Relaxed structures from a DFT study of interstitial H in amorphous In-Ga-Zn oxide (In:Ga:Zn = 1:3:6)

They can include metastable forms and reference structures, such as a clean host or a free molecule. Learned potentials proposed many of the starting structures, and made any amorphous part.

A periodic cell (Ga21HIn7O84Zn42, charge -1), relaxed in HSE06:
155
Lattice="12.4841 0 0 0 12.4841 0 0 0 12.4841" pbc="T T T"
O 6.894 2.968 0.059
Zn 1.146 5.142 0.142
Ga 3.627 7.516 0.081
O 0.466 10.839 0.358
Zn 11.343 3.753 0.52
Zn 6.211 4.696 0.526
O 9.683 2.738 0.789
Zn 2.283 11.483 0.82
O 2.488 6.184 1.048
O 1.558 0.807 1.136
O 11.212 0.47 1.175
O 8.089 0.244 1.277
In 10.758 6.959 1.325
O 9.167 5.604 1.377
O 0.265 8.16 1.435
O 4.776 1.276 1.502
O 0.614 3.816 1.534
O 6.119 10.313 1.539
Zn 6.646 1.74 1.585
Zn 3.874 3.029 1.67
O 4.494 7.619 1.704
Ga 9.642 1.194 1.807
O 5.218 4.515 2.168
O 10.229 8.778 2.176
Ga 0.221 0.345 2.31
Ga 5.679 8.778 2.424
Zn 3.897 5.889 2.47
Zn 1.236 6.816 2.462
O 2.799 11.221 2.646
Zn 8.87 4.28 2.704
Zn 7.298 11.429 2.713
O 7.246 7.952 2.806
Zn 4.191 12.449 2.905
O 7.637 2.653 2.973
O 11.88 6.484 3.14
In 12.102 9.241 3.086
Ga 1.176 3.26 3.166
Ga 8.814 8.833 3.293
O 2.999 3.235 3.407
O 12.149 11.351 3.362
O 9.812 0.855 3.61
O 0.348 1.68 3.575
O 10.544 3.772 3.596
O 5.982 12.415 3.608
O 8.67 10.595 3.714
Zn 6.263 3.899 3.784
O 2.67 6.567 3.861
O 4.958 9.152 4.052
Zn 1.729 11.106 4.178
O 7.789 4.988 4.333
Ga 11.536 5.123 4.261
O 1.462 9.12 4.318
Zn 11.127 2.119 4.392
Zn 7.249 6.785 4.377
Zn 3.23 8.43 4.45
Zn 10.305 11.462 4.351
Zn 8.25 1.668 4.521
O 0.758 4.434 4.619
O 8.921 7.699 4.736
O 3.808 0.744 4.825
Ga 3.681 2.595 5.033
O 11.367 8.926 5.025
O 5.384 3.223 5.322
Ga 5.563 0.159 5.394
Ga 1.896 5.78 5.361
Ga 10.417 7.544 5.695
O 7.432 0.443 5.75
O 10.691 5.658 5.851
In 5.799 9.236 5.917
O 1.388 11.63 5.915
Zn 8.789 4.761 6.002
O 6.446 7.169 6.146
Zn 0.561 8.81 6.06
O 11.316 1.806 6.234
O 8.608 2.828 6.171
O 0.706 6.827 6.292
O 10.313 11.332 6.329
O 2.434 2.438 6.417
O 3.297 5.225 6.386
O 3.926 8.232 6.389
O 5.046 11.127 6.384
Zn 2.637 0.395 6.535
Zn 6.642 2.345 6.731
H 5.356 1.183 6.795
Zn 12.193 11.848 6.808
Zn 4.735 6.424 6.861
Zn 0.506 2.32 6.996
O 7.553 9.657 6.96
In 8.283 11.625 7.069
Ga 9.88 2.098 7.338
Zn 12.076 5.737 7.437
O 9.98 7.924 7.443
O 12.361 9.831 7.649
Zn 2.68 3.975 7.695
In 7.929 7.555 7.656
Zn 10.393 9.775 7.652
O 8.431 5.469 7.836
O 0.702 4.078 7.915
Zn 3.282 8.88 7.997
O 0.462 0.661 8.084
O 3.611 0.309 8.226
O 9.17 0.67 8.212
Ga 4.944 11.532 8.203
O 6.842 2.787 8.605
O 10.472 3.222 8.655
O 5.37 6.017 8.666
O 6.712 11.842 8.67
O 1.809 8.06 8.832
Zn 5.721 4.209 8.859
Ga 9.484 4.699 9.106
O 4.35 10.017 9.068
O 3.781 3.44 9.215
O 11.177 5.675 9.249
Ga 0.581 9.372 9.263
O 9.439 10.447 9.305
Ga 3.661 1.592 9.535
O 7.261 8.249 9.486
Zn 7.389 10.164 9.548
Zn 6.914 1.134 9.628
Ga 0.927 0.062 9.723
Zn 10.052 12.384 9.688
In 12.352 3.92 9.805
O 1.542 10.809 9.888
Zn 2.193 6.903 10.27
In 5.774 7.16 10.411
O 5.135 1.127 10.493
O 2.12 1.221 10.509
O 1.486 5.144 10.648
O 11.954 8.718 10.596
O 11.741 12.446 10.568
Zn 3.216 10.115 10.693
Zn 11.296 6.81 10.812
O 9.008 4.363 10.859
Zn 9.94 9.331 10.919
O 8.494 1.057 10.984
Zn 3.338 4.38 10.957
O 3.934 6.28 11.129
O 6.987 10.958 11.377
O 12.284 2.884 11.501
O 2.339 8.498 11.622
O 9.754 7.591 11.747
O 4.988 8.716 11.671
Ga 8.542 2.818 11.772
O 6.709 6.005 11.811
Zn 8.582 6.051 12.046
O 9.853 11.006 12.018
O 3.917 11.345 12.135
Ga 8.303 11.999 12.065
Zn 4.34 0.938 12.171
Zn 1.438 2.148 12.236
O 3.253 3.047 12.337
Zn 0.592 9.022 12.261
Ga 5.52 10.353 12.305
Ga 11.527 11.787 12.262
O 11.745 5.701 12.406

A periodic cell (Ga21HIn7O84Zn42, charge -1), relaxed in r2SCAN:
155
Lattice="12.4841 0 0 0 12.4841 0 0 0 12.4841" pbc="T T T"
Ga 3.625 7.504 0.029
O 6.887 2.986 0.099
Zn 1.144 5.125 0.134
O 0.436 10.851 0.316
Zn 11.28 3.744 0.368
Zn 6.226 4.726 0.56
O 9.627 2.777 0.751
Zn 2.228 11.481 0.792
O 2.501 6.17 1.011
O 11.141 0.492 1.176
O 1.521 0.805 1.161
O 8.066 0.214 1.284
In 10.755 6.984 1.323
O 4.739 1.236 1.436
O 9.121 5.666 1.438
O 0.277 8.181 1.415
Zn 6.609 1.697 1.543
O 0.56 3.766 1.454
O 6.087 10.323 1.504
Zn 3.854 3.011 1.614
O 4.51 7.597 1.654
Ga 9.567 1.263 1.822
O 10.225 8.846 2.137
O 5.188 4.495 2.156
Ga 0.148 0.368 2.314
Zn 1.245 6.829 2.418
Ga 5.638 8.793 2.405
Zn 3.897 5.889 2.453
O 2.787 11.145 2.603
Zn 7.356 11.361 2.636
Zn 8.877 4.237 2.654
Zn 4.223 12.326 2.734
O 7.211 7.985 2.811
O 7.672 2.583 2.92
Ga 1.084 3.267 3.113
O 11.896 6.521 3.139
In 12.099 9.242 3.093
O 2.915 3.167 3.306
Ga 8.82 8.812 3.274
O 12.111 11.366 3.368
O 6.014 12.375 3.497
O 9.722 0.836 3.642
O 0.257 1.699 3.589
O 10.524 3.786 3.643
Zn 6.24 3.813 3.707
O 2.674 6.596 3.82
O 8.611 10.556 3.805
O 4.904 9.231 4.017
Zn 1.747 11.15 4.165
O 7.729 4.89 4.339
Ga 11.527 5.162 4.263
Zn 7.274 6.709 4.281
O 1.442 9.152 4.332
Zn 10.29 11.445 4.342
Zn 11.031 2.11 4.443
O 9.023 7.509 4.549
Zn 3.206 8.453 4.453
Zn 8.136 1.648 4.554
O 0.758 4.457 4.588
O 3.712 0.566 4.803
Ga 3.547 2.427 4.878
O 11.304 8.98 5.046
O 5.32 2.839 5.053
Ga 5.448 0.052 5.208
Ga 1.913 5.803 5.33
Ga 10.377 7.56 5.71
Zn 8.855 4.725 5.948
O 10.704 5.664 5.887
In 5.834 9.216 5.858
O 1.293 11.594 5.907
O 7.03 0.727 5.952
O 6.496 7.163 6.042
O 8.761 2.794 6.084
Zn 0.521 8.9 6.064
O 0.727 6.885 6.24
O 11.366 1.622 6.263
O 2.393 2.411 6.32
O 3.35 5.238 6.319
O 10.183 11.401 6.331
O 3.963 8.21 6.369
O 5.08 11.129 6.358
Zn 6.498 2.669 6.647
Zn 2.467 0.366 6.654
Zn 4.8 6.392 6.834
Zn 12.091 11.965 6.776
Zn 0.504 2.378 6.945
O 7.527 9.696 6.983
In 8.148 11.727 7.022
Ga 9.92 2.078 7.338
Zn 12.151 5.788 7.409
O 9.841 7.928 7.426
Zn 2.792 3.933 7.594
Zn 10.259 9.8 7.624
O 12.239 9.873 7.633
In 7.801 7.459 7.735
O 0.76 4.119 7.818
O 8.436 5.324 7.907
Zn 3.255 8.863 7.948
O 3.82 0.489 8.039
O 0.636 0.684 8.063
O 9.05 0.745 8.234
Ga 4.942 11.528 8.178
Zn 6.55 4.343 8.308
O 5.781 6.15 8.526
O 10.555 3.2 8.64
O 6.696 11.866 8.678
O 1.76 8.074 8.772
O 4.288 10.044 9.023
O 3.603 3.416 9.219
Ga 9.634 4.708 9.166
O 11.273 5.709 9.209
Ga 0.52 9.389 9.213
O 9.437 10.491 9.323
Ga 3.669 1.614 9.501
Zn 7.425 10.187 9.539
O 7.372 8.285 9.592
Zn 6.973 1.052 9.705
In 12.475 3.912 9.737
Zn 9.986 12.426 9.7
Ga 0.917 0.059 9.754
O 1.525 10.797 9.838
O 7.144 3.069 9.902
Zn 2.156 6.929 10.224
In 5.822 7.152 10.405
O 5.145 1.12 10.465
H 6.388 3.149 10.51
O 11.708 12.452 10.542
O 2.216 1.078 10.582
O 11.937 8.715 10.571
O 1.483 5.185 10.65
Zn 3.176 10.102 10.671
Zn 11.33 6.798 10.818
Zn 3.359 4.388 10.894
Zn 9.924 9.309 10.892
O 8.586 0.983 11.015
O 9.298 4.425 10.963
O 3.944 6.294 11.031
O 12.317 2.844 11.421
O 6.966 10.99 11.352
Ga 8.475 2.861 11.637
O 2.314 8.488 11.589
O 4.971 8.72 11.626
O 6.751 5.979 11.807
O 9.783 7.586 11.757
Zn 4.217 0.91 12.097
Zn 8.622 6.045 12.062
O 9.853 10.933 12.061
O 3.873 11.325 12.114
Ga 8.325 11.949 12.092
Zn 0.563 9.03 12.227
Zn 1.431 2.155 12.258
O 3.239 3.051 12.293
Ga 5.497 10.36 12.261
Ga 11.482 11.804 12.257
O 11.749 5.7 12.412

A periodic cell (Ga21HIn7O84Zn42, charge -1), relaxed in HSE06:
155
Lattice="12.4841 0 0 0 12.4841 0 0 0 12.4841" pbc="T T T"
Ga 3.629 7.508 0.022
O 6.898 2.992 0.088
Zn 1.151 5.116 0.131
O 0.436 10.847 0.298
Zn 11.285 3.747 0.371
Zn 6.229 4.722 0.558
O 9.638 2.753 0.736
Zn 2.217 11.467 0.811
O 2.495 6.184 1.006
O 11.137 0.473 1.179
O 1.504 0.795 1.153
O 8.066 0.217 1.275
In 10.769 6.97 1.327
O 4.742 1.247 1.427
O 9.149 5.65 1.44
O 0.282 8.192 1.431
Zn 6.618 1.707 1.531
O 0.55 3.775 1.463
O 6.099 10.296 1.494
Zn 3.846 3.014 1.602
O 4.5 7.613 1.649
Ga 9.57 1.253 1.813
O 5.177 4.501 2.148
O 10.235 8.821 2.129
Ga 0.14 0.364 2.311
Zn 3.892 5.904 2.434
Zn 1.254 6.842 2.425
Ga 5.644 8.783 2.409
O 2.785 11.164 2.616
Zn 7.347 11.36 2.622
Zn 8.878 4.254 2.692
Zn 4.212 12.358 2.746
O 7.21 7.964 2.799
O 7.657 2.6 2.92
Ga 1.075 3.261 3.11
O 11.903 6.515 3.134
In 12.091 9.235 3.098
Ga 8.816 8.796 3.241
O 2.899 3.141 3.297
O 12.11 11.354 3.358
O 6.007 12.355 3.498
O 9.714 0.843 3.631
O 0.243 1.697 3.574
Zn 6.229 3.825 3.703
O 10.532 3.794 3.654
O 2.683 6.594 3.827
O 8.62 10.538 3.757
O 4.928 9.202 4.031
Zn 1.729 11.131 4.17
Ga 11.536 5.167 4.263
Zn 7.275 6.725 4.308
O 1.442 9.14 4.333
Zn 10.271 11.443 4.329
Zn 11.026 2.108 4.446
O 7.714 4.901 4.352
O 9.026 7.513 4.528
Zn 3.214 8.448 4.467
Zn 8.136 1.666 4.552
O 0.764 4.46 4.579
O 3.726 0.57 4.806
Ga 3.538 2.422 4.868
O 5.3 2.851 5.039
O 11.306 8.959 5.038
Ga 5.455 0.043 5.205
Ga 1.92 5.798 5.328
Ga 10.359 7.559 5.7
O 7.029 0.727 5.942
O 10.703 5.673 5.878
In 5.835 9.228 5.875
O 1.302 11.597 5.912
Zn 8.846 4.713 5.961
O 8.803 2.788 6.068
O 6.504 7.188 6.067
Zn 0.511 8.869 6.061
O 0.736 6.865 6.244
O 11.379 1.616 6.263
O 2.391 2.408 6.31
O 3.35 5.249 6.328
O 10.174 11.399 6.318
O 3.977 8.226 6.387
O 5.077 11.135 6.363
Zn 6.445 2.677 6.645
Zn 2.478 0.368 6.651
Zn 12.098 11.961 6.77
Zn 4.799 6.407 6.856
Zn 0.508 2.363 6.968
O 7.521 9.736 6.979
In 8.149 11.75 7.023
Ga 9.936 2.075 7.334
Zn 12.145 5.762 7.396
O 9.811 7.936 7.404
Zn 2.789 3.928 7.583
Zn 10.252 9.803 7.615
O 12.233 9.855 7.633
In 7.798 7.456 7.746
O 0.756 4.108 7.829
O 8.441 5.333 7.917
O 3.825 0.499 8.045
Zn 3.268 8.895 7.959
O 0.637 0.675 8.073
O 9.081 0.736 8.222
Ga 4.95 11.547 8.178
Zn 6.551 4.344 8.328
O 5.775 6.149 8.546
O 10.561 3.206 8.629
O 6.699 11.885 8.677
O 1.776 8.091 8.772
O 4.289 10.078 9.033
O 3.583 3.407 9.216
Ga 9.636 4.7 9.166
O 11.267 5.705 9.208
Ga 0.519 9.384 9.209
O 9.439 10.482 9.328
Ga 3.661 1.614 9.509
Zn 7.429 10.194 9.529
O 7.345 8.29 9.572
Zn 6.955 1.056 9.73
In 12.475 3.938 9.742
Zn 9.983 12.416 9.706
Ga 0.912 0.055 9.759
O 1.51 10.795 9.834
O 7.144 3.067 9.913
Zn 2.172 6.946 10.224
In 5.832 7.143 10.416
O 5.13 1.128 10.477
H 6.412 3.154 10.543
O 11.708 12.462 10.55
O 2.22 1.059 10.586
O 1.477 5.207 10.641
O 11.948 8.707 10.57
Zn 3.166 10.119 10.672
Zn 11.327 6.795 10.819
Zn 3.345 4.397 10.876
Zn 9.938 9.31 10.903
O 8.58 0.977 11.015
O 9.293 4.419 10.957
O 3.951 6.298 11.032
O 12.329 2.87 11.411
O 6.966 10.987 11.354
Ga 8.488 2.855 11.638
O 2.324 8.496 11.592
O 4.982 8.707 11.62
O 6.757 5.993 11.823
O 9.785 7.583 11.756
Zn 4.215 0.867 12.102
Zn 8.631 6.041 12.074
O 9.854 10.94 12.058
O 3.88 11.305 12.13
Ga 8.323 11.945 12.09
Zn 1.431 2.147 12.248
Zn 0.568 9.022 12.232
O 3.205 3.088 12.296
Ga 5.505 10.338 12.259
Ga 11.485 11.802 12.255
O 11.756 5.709 12.415

A periodic cell (Ga21HIn7O84Zn42, charge -1), relaxed in r2SCAN:
155
Lattice="12.4841 0 0 0 12.4841 0 0 0 12.4841" pbc="T T T"
O 6.873 2.953 0.062
Ga 3.648 7.514 0.068
Zn 1.155 5.136 0.154
Zn 11.262 3.761 0.388
O 0.442 10.85 0.373
Zn 6.215 4.686 0.5
O 9.607 2.782 0.719
Zn 2.249 11.469 0.816
O 1.544 0.804 1.149
O 2.497 6.18 1.051
O 11.157 0.513 1.188
O 8.079 0.207 1.311
In 10.762 6.996 1.34
O 9.147 5.669 1.44
O 0.263 8.182 1.43
O 4.764 1.256 1.494
Zn 6.639 1.706 1.542
O 0.588 3.748 1.456
O 6.141 10.29 1.516
Zn 3.877 3.027 1.646
O 4.518 7.615 1.697
Ga 9.572 1.287 1.815
O 5.207 4.508 2.141
O 10.211 8.813 2.23
Ga 0.175 0.374 2.31
Zn 1.246 6.84 2.448
Ga 5.677 8.783 2.444
Zn 3.911 5.892 2.471
O 2.805 11.172 2.633
Zn 8.884 4.256 2.662
Zn 7.375 11.357 2.661
Zn 4.231 12.358 2.788
O 7.687 2.603 2.926
O 7.239 7.976 2.895
Ga 1.123 3.27 3.123
In 12.109 9.262 3.101
O 11.901 6.517 3.158
O 2.951 3.19 3.346
Ga 8.83 8.822 3.394
O 12.125 11.382 3.376
O 6.025 12.35 3.526
O 9.729 0.864 3.644
O 0.304 1.695 3.591
O 10.541 3.786 3.618
Zn 6.269 3.856 3.696
O 2.687 6.6 3.84
O 8.635 10.587 3.844
O 4.931 9.23 4.05
Zn 1.745 11.156 4.173
Ga 11.542 5.146 4.27
O 1.465 9.161 4.332
Zn 11.069 2.116 4.405
O 7.77 4.92 4.35
Zn 7.266 6.722 4.379
Zn 10.31 11.481 4.351
Zn 3.226 8.455 4.46
Zn 8.15 1.68 4.572
O 0.773 4.45 4.599
O 8.954 7.62 4.784
O 3.776 0.628 4.85
Ga 3.614 2.497 4.934
O 5.381 2.928 5.088
O 11.349 8.988 5.054
Ga 5.492 0.041 5.241
Ga 1.923 5.8 5.341
Ga 10.469 7.559 5.745
O 10.741 5.666 5.89
In 5.831 9.21 5.906
O 1.318 11.634 5.904
O 7.072 0.719 5.964
Zn 8.835 4.776 6.006
O 6.475 7.156 6.149
Zn 0.566 8.911 6.075
O 11.369 1.721 6.24
O 8.67 2.837 6.16
O 3.346 5.211 6.327
O 0.75 6.892 6.261
O 10.234 11.419 6.34
O 2.43 2.43 6.364
O 3.951 8.209 6.387
O 5.091 11.126 6.389
Zn 2.53 0.383 6.612
Zn 6.543 2.675 6.708
Zn 12.124 11.966 6.791
Zn 4.776 6.39 6.895
Zn 0.531 2.38 6.951
O 7.581 9.706 6.952
In 8.186 11.736 7.053
Ga 9.938 2.119 7.328
Zn 12.183 5.801 7.442
O 10.014 7.973 7.484
O 12.325 9.902 7.649
Zn 2.783 3.952 7.652
In 7.961 7.551 7.653
Zn 10.343 9.854 7.651
O 0.779 4.11 7.872
O 8.505 5.47 7.857
Zn 3.264 8.839 7.982
O 3.813 0.472 8.06
O 0.578 0.697 8.072
O 9.118 0.755 8.219
Ga 4.949 11.522 8.21
Zn 5.803 4.019 8.533
O 10.501 3.263 8.646
O 5.432 5.918 8.656
O 6.713 11.834 8.705
O 1.777 8.054 8.827
O 4.288 10.037 9.044
H 7.937 2.847 9.056
Ga 9.613 4.814 9.148
O 3.799 3.422 9.222
O 11.305 5.732 9.235
Ga 0.562 9.397 9.245
O 9.439 10.485 9.345
Ga 3.663 1.589 9.518
O 7.272 8.242 9.48
Zn 7.426 10.142 9.562
Zn 9.974 12.446 9.729
Ga 0.897 0.069 9.751
O 7.324 2.89 9.803
In 12.428 3.908 9.77
Zn 6.888 0.922 9.903
O 1.543 10.819 9.885
Zn 2.18 6.895 10.27
In 5.79 7.086 10.374
O 5.072 1 10.513
O 2.151 1.175 10.53
O 11.96 8.733 10.594
O 11.704 12.427 10.563
O 1.514 5.127 10.666
Zn 3.2 10.096 10.702
Zn 11.346 6.817 10.841
Zn 3.389 4.365 10.941
O 9.257 4.471 10.94
Zn 9.971 9.324 10.909
O 8.603 0.912 11.053
O 3.937 6.263 11.125
O 12.273 2.834 11.446
O 6.983 10.968 11.371
Ga 8.442 2.866 11.579
O 2.328 8.484 11.621
O 4.985 8.702 11.625
O 6.746 6.029 11.848
O 9.794 7.601 11.769
Zn 8.618 6.062 12.075
O 9.885 10.892 12.132
Ga 8.354 11.894 12.144
Zn 4.202 0.936 12.175
O 3.889 11.312 12.158
Zn 1.406 2.18 12.277
O 3.26 3.003 12.314
Zn 0.585 9.039 12.251
Ga 5.511 10.333 12.286
Ga 11.497 11.803 12.285
O 11.764 5.706 12.426

A periodic cell (Ga21HIn7O84Zn42, charge -1), relaxed in HSE06:
155
Lattice="12.4841 0 0 0 12.4841 0 0 0 12.4841" pbc="T T T"
O 6.887 2.962 0.056
Ga 3.65 7.52 0.063
Zn 1.153 5.137 0.156
Zn 11.267 3.76 0.388
O 0.446 10.85 0.356
Zn 6.218 4.685 0.5
O 9.617 2.759 0.7
Zn 2.245 11.461 0.833
O 2.491 6.192 1.048
O 1.53 0.795 1.142
O 11.154 0.496 1.191
O 8.081 0.209 1.303
In 10.774 6.983 1.343
O 9.171 5.658 1.443
O 0.268 8.193 1.444
O 4.774 1.263 1.49
Zn 6.652 1.717 1.53
O 0.587 3.751 1.46
O 6.139 10.275 1.51
Zn 3.876 3.025 1.642
O 4.505 7.632 1.695
Ga 9.576 1.279 1.805
O 5.198 4.512 2.136
O 10.223 8.792 2.219
Ga 0.17 0.367 2.306
Ga 5.678 8.778 2.445
Zn 3.908 5.906 2.454
Zn 1.258 6.856 2.457
O 2.803 11.195 2.646
Zn 7.365 11.358 2.646
Zn 8.885 4.276 2.698
Zn 4.227 12.383 2.799
O 7.677 2.619 2.928
O 7.237 7.962 2.874
Ga 1.122 3.262 3.119
O 11.91 6.511 3.15
In 12.1 9.254 3.106
O 2.944 3.166 3.343
Ga 8.824 8.811 3.354
O 12.126 11.369 3.367
O 6.02 12.33 3.531
O 9.728 0.873 3.633
O 0.296 1.693 3.574
O 10.545 3.797 3.633
Zn 6.261 3.862 3.697
O 2.698 6.596 3.848
O 8.646 10.573 3.795
O 4.952 9.201 4.064
Zn 1.727 11.133 4.177
Ga 11.553 5.152 4.268
O 1.465 9.145 4.332
Zn 10.293 11.482 4.342
Zn 11.071 2.117 4.402
O 7.753 4.934 4.359
Zn 7.262 6.741 4.392
Zn 3.234 8.447 4.477
Zn 8.153 1.691 4.568
O 0.78 4.453 4.584
O 8.953 7.628 4.752
O 3.796 0.634 4.859
Ga 3.615 2.496 4.933
O 11.354 8.961 5.047
O 5.374 2.934 5.087
Ga 5.504 0.033 5.243
Ga 1.935 5.788 5.338
Ga 10.441 7.56 5.736
O 10.741 5.678 5.878
In 5.832 9.22 5.919
O 1.333 11.634 5.911
O 7.082 0.707 5.955
Zn 8.828 4.772 6.012
Zn 0.557 8.865 6.071
O 11.366 1.742 6.237
O 8.676 2.835 6.157
O 6.48 7.178 6.163
O 3.35 5.213 6.333
O 0.764 6.864 6.268
O 10.229 11.413 6.333
O 2.426 2.425 6.354
O 3.964 8.223 6.407
O 5.093 11.13 6.396
Zn 2.553 0.382 6.597
Zn 6.533 2.674 6.709
Zn 12.137 11.932 6.798
Zn 4.775 6.402 6.912
Zn 0.531 2.357 6.972
O 7.574 9.73 6.951
In 8.19 11.747 7.059
Ga 9.941 2.123 7.325
Zn 12.174 5.77 7.426
O 9.978 7.977 7.464
Zn 2.776 3.944 7.642
Zn 10.335 9.85 7.648
O 12.317 9.875 7.648
In 7.947 7.552 7.668
O 0.772 4.093 7.884
O 8.509 5.483 7.861
Zn 3.28 8.869 7.997
O 3.816 0.477 8.064
O 0.553 0.682 8.08
O 9.14 0.747 8.208
Ga 4.958 11.538 8.213
Zn 5.8 4.035 8.545
O 10.496 3.27 8.64
O 5.427 5.936 8.675
O 6.717 11.846 8.705
O 1.796 8.069 8.829
H 7.934 2.843 9.054
Ga 9.609 4.811 9.148
O 4.29 10.069 9.058
O 3.777 3.419 9.222
O 11.298 5.73 9.232
Ga 0.563 9.388 9.242
O 9.44 10.478 9.35
Ga 3.658 1.59 9.52
O 7.246 8.247 9.47
Zn 7.429 10.147 9.561
Zn 9.969 12.441 9.736
Ga 0.888 0.066 9.754
O 7.341 2.886 9.811
In 12.425 3.932 9.774
Zn 6.878 0.931 9.911
O 1.527 10.818 9.876
Zn 2.196 6.909 10.272
In 5.798 7.083 10.392
O 5.063 1.009 10.516
O 2.149 1.162 10.524
O 11.97 8.724 10.593
O 11.701 12.436 10.573
O 1.507 5.147 10.663
Zn 3.186 10.119 10.705
Zn 11.339 6.813 10.841
Zn 3.37 4.368 10.932
O 9.252 4.474 10.935
Zn 9.984 9.325 10.923
O 8.597 0.903 11.052
O 3.942 6.265 11.133
O 12.285 2.858 11.435
O 6.984 10.959 11.379
Ga 8.45 2.865 11.575
O 2.336 8.494 11.624
O 4.991 8.694 11.626
O 9.796 7.599 11.77
O 6.751 6.041 11.862
Zn 8.625 6.062 12.088
O 9.886 10.898 12.131
Ga 8.353 11.891 12.142
Zn 4.196 0.928 12.178
O 3.893 11.305 12.167
Zn 1.405 2.171 12.268
O 3.249 3.011 12.313
Zn 0.589 9.034 12.257
Ga 5.511 10.322 12.284
Ga 11.499 11.8 12.285
O 11.766 5.713 12.429
